Relaxed surfaces of Ag3SeO4F (P-43m)

Miller indices refer to the conventional cell with roughly a = 5.2 Å. A slab's termination, or an adsorbate's site, needn't be the most stable one. Unless it was free, the lattice is the bulk crystal's, which may come from another functional.

A (100) slab (18 Ag, 6 F, 24 O and 6 Se atoms), relaxed in r2SCAN:
54
Lattice="5.1008 0 0 0 10.2017 0 0 0 29.7025" pbc="T T F"
F 2.962 7.973 6.362
Ag 4.59 7.229 7.486
Ag 1.944 9.347 7.537
O 1.078 0.741 8.719
O 0.869 6.104 8.73
O 4.133 4.067 8.777
O 4.066 9.247 9.034
Se 5.075 5.039 9.676
Se 0.053 0.004 9.815
Ag 2.571 2.507 9.826
Ag 2.479 7.499 9.888
O 1.073 4.181 10.584
O 4.375 1.169 10.689
O 4.165 5.954 10.731
O 0.984 9.278 10.835
Ag 2.606 0.168 12.198
F 2.697 2.656 12.331
Ag 0.024 7.57 12.283
F 2.611 7.624 12.327
Ag 0.13 2.806 12.351
Ag 2.48 5.133 12.367
O 4.19 9.387 13.735
O 1.005 1.095 13.845
O 4.173 4.254 13.986
O 0.984 6.162 14.02
Se 0.008 0.126 14.741
Ag 2.616 7.846 14.817
Ag 2.485 2.746 14.885
Se 5.092 5.227 14.961
O 4.117 1.061 15.682
O 0.928 9.355 15.717
O 4.096 6.196 15.858
O 0.911 4.286 15.967
Ag 2.621 0.033 17.336
F 2.49 2.523 17.375
Ag 5.077 2.47 17.42
F 2.404 7.757 17.371
Ag 4.971 7.906 17.351
Ag 2.495 5.269 17.504
O 4.117 4.177 18.867
O 0.936 0.853 18.971
O 0.726 6.27 19.014
O 4.028 9.282 19.119
Ag 2.622 2.398 19.815
Se 5.048 5.105 19.887
Ag 2.53 7.607 19.877
Se 0.026 10.14 20.026
O 1.035 4.146 20.669
O 0.968 9.168 20.925
O 4.232 1.003 20.972
O 4.023 5.841 20.983
Ag 0.511 2.128 22.216
Ag 3.157 4.247 22.165
F 2.139 2.872 23.341

A (100) slab (9 Ag, 3 F, 12 O and 3 Se atoms), relaxed in r2SCAN with the first 9 atoms held:
27
Lattice="5.1008 0 0 0 5.1008 0 0 0 28.1079" pbc="T T F"
Ag 2.55 0 12.301
Ag 0 2.55 12.301
F 2.55 2.55 12.301
O 4.145 0.956 13.895
O 0.956 4.145 13.895
Se 0 0 14.851
Ag 2.55 2.55 14.851
O 0.956 0.956 15.807
O 4.145 4.145 15.807
F 2.764 2.705 6.597
Ag 4.862 2.797 7.351
Ag 1.935 0.954 7.453
O 0.931 4.396 8.54
O 3.992 1.079 8.861
Se 5.01 0.06 9.681
Ag 2.269 2.694 9.897
O 4.163 4.005 10.501
O 0.9 0.901 10.709
F 2.556 2.545 17.275
Ag 0.004 2.548 17.487
Ag 2.554 5.097 17.488
O 4.151 0.951 18.913
O 0.961 4.141 18.913
Ag 2.559 2.547 19.911
Se 0.007 5.097 19.927
O 0.994 0.982 20.771
O 4.123 4.112 20.774

A (110) slab (9 Ag, 3 F, 12 O and 3 Se atoms), relaxed in r2SCAN:
27
Lattice="5.1008 0 0 0 7.2137 0 0 0 25.2205" pbc="T T F"
O 0.986 3.378 7.653
Ag 1.957 1.526 8.057
O 4.209 4.911 8.845
F 2.497 6.882 8.794
Se 0.042 3.574 8.995
Ag 4.932 7.117 9.141
O 4.184 2.217 9.189
O 0.993 3.726 10.358
Ag 2.717 5.444 10.724
Ag 2.58 2.005 10.955
O 1.101 0.131 11.257
Se 0.14 0.173 12.61
O 4.338 1.561 12.61
F 2.664 3.845 12.61
Ag 0.116 3.853 12.61
O 4.224 6.084 12.61
O 1.101 0.131 13.964
Ag 2.58 2.005 14.265
Ag 2.717 5.444 14.497
O 0.993 3.726 14.862
O 4.184 2.217 16.031
Ag 4.932 7.117 16.08
Se 0.042 3.574 16.226
O 4.209 4.911 16.376
F 2.497 6.882 16.426
Ag 1.957 1.526 17.164
O 0.986 3.378 17.567

A (211) slab (15 Ag, 5 F, 20 O and 5 Se atoms), relaxed in r2SCAN with the first 18 atoms held:
45
Lattice="7.2137 0 0 0 8.8349 0 0 0 25.3317" pbc="T T F"
Ag 1.803 2.945 11.365
Ag 5.41 2.945 11.365
O 1.352 5.338 11.626
O 5.862 5.338 11.626
O 3.607 8.283 11.884
F 0 1.472 12.406
Se 0 5.89 12.406
Ag 3.607 5.89 12.406
O 0 7.545 12.406
Ag 1.803 0 13.447
Ag 5.41 0 13.447
O 2.255 2.393 13.708
O 4.959 2.393 13.708
O 0 5.338 13.967
Ag 0 2.945 14.488
Se 3.607 2.945 14.488
O 3.607 4.6 14.488
F 3.607 7.362 14.488
O 6.129 2.497 7.397
Ag 6.443 0.376 7.624
O 1.661 2.609 7.655
O 0.087 4.755 8.215
F 7.07 7.318 8.205
Ag 3.965 2.991 8.316
Se 0.234 3.124 8.258
Ag 5.45 5.92 9.188
Ag 1.709 6.122 9.231
O 4.86 8.318 9.505
O 2.144 8.41 9.609
O 0.035 2.584 9.83
F 3.568 4.74 9.865
Se 3.546 0.038 10.332
Ag 7.124 0.137 10.388
O 3.61 1.708 10.397
Ag 5.395 6.134 15.488
Ag 1.771 5.977 15.551
O 1.255 8.34 15.812
O 5.785 8.506 15.832
O 3.685 2.463 16.08
Ag 3.474 0.115 16.237
O 0.072 1.812 16.505
Se 7.166 0.161 16.67
F 7.106 5.129 16.704
Ag 5.628 3.515 16.806
O 7.14 8.515 18.196

A (210) slab (15 Ag, 5 F, 20 O and 5 Se atoms), relaxed in r2SCAN with the first 16 atoms held:
45
Lattice="5.1008 0 0 0 11.4058 0 0 0 26.0894" pbc="T T F"
O 4.145 5.845 11.191
O 0.956 0.427 11.762
Ag 2.55 2.281 11.904
Ag 0 7.984 11.904
F 2.55 7.984 11.904
O 0.956 4.135 12.046
O 4.145 10.123 12.617
Se 0 0 13.045
Ag 2.55 5.703 13.045
O 4.145 1.282 13.472
O 0.956 7.271 14.043
Ag 0 3.422 14.185
F 2.55 3.422 14.185
Ag 2.55 9.125 14.185
O 0.956 10.978 14.327
O 4.145 5.561 14.898
O 0.521 9.834 7.32
Ag 1.974 11.253 7.981
F 3.248 1.58 8.125
O 3.699 8.077 8.111
Se 4.775 9.198 8.591
Ag 2.037 3.116 8.939
O 3.98 10.486 9.327
O 0.949 4.924 9.461
Ag 0.009 1.144 9.624
Ag 2.451 6.893 9.726
O 0.74 8.59 9.715
O 4.138 3.242 10.36
Se 5.084 4.551 10.78
Ag 2.296 10.113 10.91
Se 0.005 6.835 15.326
Ag 2.364 1.219 15.409
O 4.177 8.146 15.715
O 0.784 2.741 16.323
O 0.991 6.411 16.579
F 2.06 9.734 16.57
Ag 4.883 10.196 16.599
Ag 2.574 4.287 16.708
O 4.057 0.836 16.85
Se 5.047 1.967 17.583
Ag 2.612 7.961 17.665
O 4.077 3.15 18.237
Ag 0.147 5.102 18.263
F 3.06 5.997 18.405
O 0.963 1.266 18.602
